Relaxed surfaces of GdTa3O9 (P21/m)

Miller indices refer to the conventional cell with roughly a = 5.3 Å, b = 7.5 Å, c = 8.2 Å, beta = 92.4°. A slab's termination, or an adsorbate's site, needn't be the most stable one. Unless it was free, the lattice is the bulk crystal's, which may come from another functional.

A (10-2) slab (8 Gd, 72 O and 24 Ta atoms), relaxed in r2SCAN+rVV10:
104
Lattice="7.4606 0 0 0 13.1072 0 0 0 29.7286" pbc="T T F"
O 4.263 8.482 8.501
O 6.957 8.482 8.501
O 0.233 5.555 8.872
O 3.526 5.555 8.872
O 1.88 3.448 9.057
Gd 5.61 6.719 9.155
O 0.317 11.265 9.316
O 3.443 11.265 9.316
O 5.61 12.842 9.294
O 5.61 4.132 9.427
O 4 1.86 9.636
O 7.22 1.86 9.636
Ta 0.079 3.801 9.648
Ta 3.68 3.801 9.648
O 1.88 8.824 9.889
Ta 0.011 9.497 9.895
Ta 3.749 9.497 9.895
O 1.88 0.203 9.968
Ta 3.81 13.089 9.954
Ta 7.41 13.089 9.954
Gd 1.88 6.539 10.151
O 5.61 9.934 10.492
O 4.1 7.475 10.89
O 7.12 7.475 10.89
O 0.45 4.443 11.335
O 3.31 4.443 11.335
O 4.204 12.738 11.764
O 7.016 12.738 11.764
O 0.302 9.768 12.047
O 3.457 9.768 12.047
O 1.88 7.395 12.416
Gd 5.61 10.765 12.599
O 5.61 3.805 12.798
Ta 3.793 7.787 12.777
Ta 7.427 7.787 12.777
O 0.422 2.217 12.921
O 3.337 2.217 12.921
O 5.61 8.496 13.07
O 1.88 12.856 13.235
Ta 3.77 4.164 13.321
Ta 7.45 4.164 13.321
O 4.139 6.064 13.431
O 7.081 6.064 13.431
Ta 0.08 0.533 13.498
Ta 3.68 0.533 13.498
Gd 1.88 10.47 13.604
O 1.88 4.405 13.699
O 5.61 0.837 13.84
O 4.065 11.587 14.245
O 7.155 11.587 14.245
O 0.493 8.677 14.501
O 3.267 8.677 14.501
O 4.223 3.681 15.168
O 6.997 3.681 15.168
O 0.334 0.771 15.424
O 3.425 0.771 15.424
O 1.88 11.522 15.83
O 5.61 7.953 15.97
Gd 5.61 1.888 16.065
O 0.409 6.294 16.238
O 3.351 6.294 16.238
Ta 3.81 11.825 16.172
Ta 7.41 11.825 16.172
Ta 0.04 8.194 16.348
Ta 3.72 8.194 16.348
O 5.61 12.61 16.435
O 1.88 3.863 16.599
O 4.152 10.141 16.749
O 7.068 10.141 16.749
Ta 0.063 4.571 16.892
Ta 3.696 4.571 16.892
O 1.88 8.553 16.872
Gd 1.88 1.593 17.071
O 5.61 4.964 17.254
O 4.032 2.591 17.622
O 7.188 2.591 17.622
O 0.474 12.727 17.906
O 3.286 12.727 17.906
O 4.18 7.915 18.334
O 7.04 7.915 18.334
O 0.369 4.883 18.779
O 3.39 4.883 18.779
O 1.88 2.425 19.178
Gd 5.61 5.819 19.519
O 5.61 12.155 19.702
Ta 0.08 12.376 19.715
Ta 3.68 12.376 19.715
Ta 0.019 2.861 19.775
Ta 3.741 2.861 19.775
O 5.61 3.534 19.78
Ta 3.809 8.557 20.021
Ta 7.411 8.557 20.021
O 0.27 10.498 20.033
O 3.489 10.498 20.033
O 1.88 8.226 20.242
O 4.047 1.093 20.353
O 7.173 1.093 20.353
O 1.88 12.623 20.376
Gd 1.88 5.64 20.515
O 5.61 8.91 20.613
O 3.963 6.803 20.797
O 7.257 6.803 20.797
O 0.533 3.877 21.169
O 3.227 3.877 21.169

A (102) slab (8 Gd, 72 O and 24 Ta atoms), relaxed in r2SCAN+rVV10:
104
Lattice="7.4606 0 0 0 13.6565 0 0 0 27.6751" pbc="T T F"
O 4.099 12.888 7.558
O 7.092 12.888 7.558
O 1.865 5.925 7.949
O 4.016 7.635 8.287
O 7.175 7.635 8.287
O 0.224 3.813 8.527
O 3.506 3.813 8.527
O 5.595 5.359 8.617
Ta 0.102 5.763 8.703
Ta 3.628 5.763 8.703
O 5.595 9.872 8.714
O 1.865 9.21 8.837
Gd 1.865 2.256 8.954
Ta 3.789 9.306 9.187
Ta 7.402 9.306 9.187
O 1.865 13.545 9.198
Ta 3.796 12.991 9.254
Ta 7.395 12.991 9.254
Gd 5.595 3.097 9.42
O 4.034 1.334 9.697
O 7.157 1.334 9.697
O 0.41 11.152 9.88
O 3.32 11.152 9.88
O 5.595 12.698 10.082
O 0.377 5.913 10.485
O 3.353 5.913 10.485
O 4.092 8.662 10.898
O 7.099 8.662 10.898
O 1.865 2.014 11.183
O 4.216 3.416 11.379
O 6.975 3.416 11.379
O 0.326 13.276 11.703
O 3.404 13.276 11.703
Ta 0.051 1.534 11.811
Ta 3.679 1.534 11.811
Gd 1.865 11.534 11.784
O 5.595 1.132 12.102
O 5.595 5.702 12.088
Ta 3.753 5.096 12.287
Ta 7.438 5.096 12.287
O 1.865 4.657 12.417
O 1.865 9.225 12.4
Gd 5.595 12.471 12.37
Ta 3.746 8.671 12.796
Ta 7.445 8.671 12.796
O 4.054 10.726 12.893
O 7.137 10.726 12.893
O 0.485 6.892 13.173
O 3.246 6.892 13.173
O 5.595 8.389 13.351
O 0.42 1.728 13.623
O 3.31 1.728 13.623
O 4.151 4.394 14.051
O 7.04 4.394 14.051
O 1.865 11.39 14.326
O 4.215 12.886 14.502
O 6.976 12.886 14.502
O 0.324 9.053 14.783
O 3.406 9.053 14.783
Ta 0.016 11.108 14.881
Ta 3.714 11.108 14.881
O 5.595 1.465 15.257
Gd 1.865 7.308 15.308
O 5.595 10.554 15.276
Ta 0.022 1.027 15.388
Ta 3.708 1.027 15.388
O 1.865 0.421 15.586
O 1.865 4.991 15.572
Ta 3.782 4.589 15.864
Ta 7.409 4.589 15.864
Gd 5.595 8.245 15.893
O 4.056 6.503 15.972
O 7.135 6.503 15.972
O 0.486 2.706 16.295
O 3.244 2.706 16.295
O 5.595 4.108 16.492
O 0.361 11.117 16.779
O 3.369 11.117 16.779
O 4.107 0.209 17.19
O 7.084 0.209 17.19
O 1.865 7.081 17.594
O 4.141 8.626 17.796
O 7.05 8.626 17.796
O 0.304 4.788 17.978
O 3.426 4.788 17.978
Gd 1.865 3.025 18.255
Ta 0.066 6.787 18.422
Ta 3.665 6.787 18.422
O 5.595 6.234 18.477
Ta 0.059 10.472 18.49
Ta 3.672 10.472 18.49
Gd 5.595 3.867 18.721
O 5.595 10.568 18.841
Ta 3.832 0.359 18.971
Ta 7.358 0.359 18.971
O 1.865 9.907 18.961
O 1.865 0.764 19.057
O 3.954 2.31 19.148
O 7.237 2.31 19.148
O 0.286 12.144 19.388
O 3.445 12.144 19.388
O 5.595 0.198 19.725
O 0.369 6.887 20.118
O 3.362 6.887 20.118

A (10-2) slab (12 Gd, 108 O and 36 Ta atoms), relaxed in r2SCAN+rVV10 with the first 52 atoms held:
156
Lattice="7.4606 0 0 0 13.1072 0 0 0 36.3375" pbc="T T F"
O 4.193 3.707 15.126
O 6.998 3.707 15.126
O 0.309 0.798 15.43
O 3.421 0.798 15.43
O 1.865 11.547 15.882
Gd 5.595 1.893 15.978
O 5.595 7.958 16.06
O 0.419 6.355 16.229
O 3.312 6.355 16.229
Ta 3.787 11.907 16.269
Ta 7.403 11.907 16.269
O 5.595 12.661 16.432
Ta 0 8.27 16.517
Ta 3.73 8.27 16.517
O 1.865 3.88 16.601
Ta 0.057 4.634 16.764
Ta 3.673 4.634 16.764
O 4.149 10.186 16.804
O 7.042 10.186 16.804
O 1.865 8.583 16.973
Gd 1.865 1.541 17.055
O 5.595 4.994 17.152
O 4.04 2.636 17.603
O 7.151 2.636 17.603
O 0.463 12.834 17.907
O 3.267 12.834 17.907
O 4.193 7.842 18.43
O 6.998 7.842 18.43
O 0.309 4.933 18.734
O 3.421 4.933 18.734
O 1.865 2.575 19.186
Gd 5.595 6.028 19.282
O 5.595 12.093 19.364
O 0.419 10.491 19.534
O 3.312 10.491 19.534
Ta 3.787 2.935 19.574
Ta 7.403 2.935 19.574
O 5.595 3.689 19.736
Ta 0 12.406 19.821
Ta 3.73 12.406 19.821
O 1.865 8.015 19.906
O 4.149 1.214 20.108
O 7.042 1.214 20.108
Ta 0.057 8.77 20.068
Ta 3.673 8.77 20.068
O 1.865 12.718 20.278
Gd 1.865 5.676 20.359
O 5.595 9.13 20.456
O 4.04 6.771 20.908
O 7.151 6.771 20.908
O 0.463 3.862 21.212
O 3.267 3.862 21.212
O 4.253 8.504 8.579
O 6.938 8.504 8.579
O 0.223 5.598 8.895
O 3.508 5.598 8.895
O 1.865 3.469 8.974
Gd 5.595 6.755 9.233
O 5.595 12.864 9.3
O 5.595 4.13 9.365
O 0.303 11.271 9.367
O 3.428 11.271 9.367
O 3.97 1.873 9.62
O 7.221 1.873 9.62
Ta 0.07 3.814 9.59
Ta 3.66 3.814 9.59
O 1.865 0.217 9.996
O 1.865 8.851 9.959
Ta 3.738 9.508 9.981
Ta 7.453 9.508 9.981
Ta 3.796 13.095 9.967
Ta 7.395 13.095 9.967
Gd 1.865 6.576 10.211
O 5.595 9.963 10.575
O 4.072 7.501 10.964
O 7.119 7.501 10.964
O 0.446 4.429 11.296
O 3.284 4.429 11.296
O 4.203 12.741 11.774
O 6.988 12.741 11.774
O 0.29 9.772 12.135
O 3.441 9.772 12.135
O 1.865 7.397 12.495
Gd 5.595 10.759 12.7
O 5.595 3.789 12.76
O 0.408 2.202 12.921
O 3.322 2.202 12.921
Ta 3.769 7.807 12.881
Ta 7.422 7.807 12.881
O 5.595 8.492 13.149
Ta 3.745 4.161 13.238
Ta 7.446 4.161 13.238
O 1.865 12.852 13.244
O 4.128 6.043 13.434
O 7.063 6.043 13.434
Ta 0.066 0.507 13.495
Ta 3.664 0.507 13.495
O 1.865 4.404 13.665
Gd 1.865 10.466 13.723
O 5.595 0.856 13.842
O 4.038 11.629 14.295
O 7.153 11.629 14.295
O 0.462 8.675 14.599
O 3.268 8.675 14.599
O 4.192 12.001 21.738
O 6.999 12.001 21.738
O 0.308 9.048 22.043
O 3.423 9.048 22.043
O 1.865 6.713 22.496
Gd 5.595 10.21 22.615
O 5.595 3.165 22.672
Ta 3.797 7.062 22.843
Ta 7.394 7.062 22.843
O 0.397 1.526 22.902
O 3.333 1.526 22.902
Ta 0.015 3.408 23.1
Ta 3.715 3.408 23.1
O 5.595 7.825 23.094
O 1.865 12.185 23.189
O 4.139 5.367 23.416
O 7.052 5.367 23.416
Ta 0.038 12.869 23.457
Ta 3.692 12.869 23.457
O 1.865 3.779 23.577
Gd 1.865 9.918 23.638
O 5.595 0.173 23.843
O 4.02 10.904 24.203
O 7.171 10.904 24.203
O 0.473 7.935 24.564
O 3.257 7.935 24.564
O 4.176 3.14 25.042
O 7.014 3.14 25.042
O 0.342 0.067 25.373
O 3.389 0.067 25.373
O 1.865 10.714 25.763
Gd 5.595 0.993 26.127
O 5.595 7.352 26.342
Ta 0.066 7.581 26.37
Ta 3.665 7.581 26.37
Ta 0.008 11.168 26.357
Ta 3.722 11.168 26.357
O 5.595 11.825 26.378
Ta 3.8 3.755 26.747
Ta 7.391 3.755 26.747
O 0.239 5.696 26.716
O 3.491 5.696 26.716
O 1.865 3.439 26.972
O 1.865 7.812 27.038
O 4.033 9.405 26.97
O 7.158 9.405 26.97
Gd 1.865 0.814 27.104
O 3.953 1.971 27.442
O 7.238 1.971 27.442
O 5.595 4.1 27.364
O 0.523 12.172 27.759
O 3.208 12.172 27.759
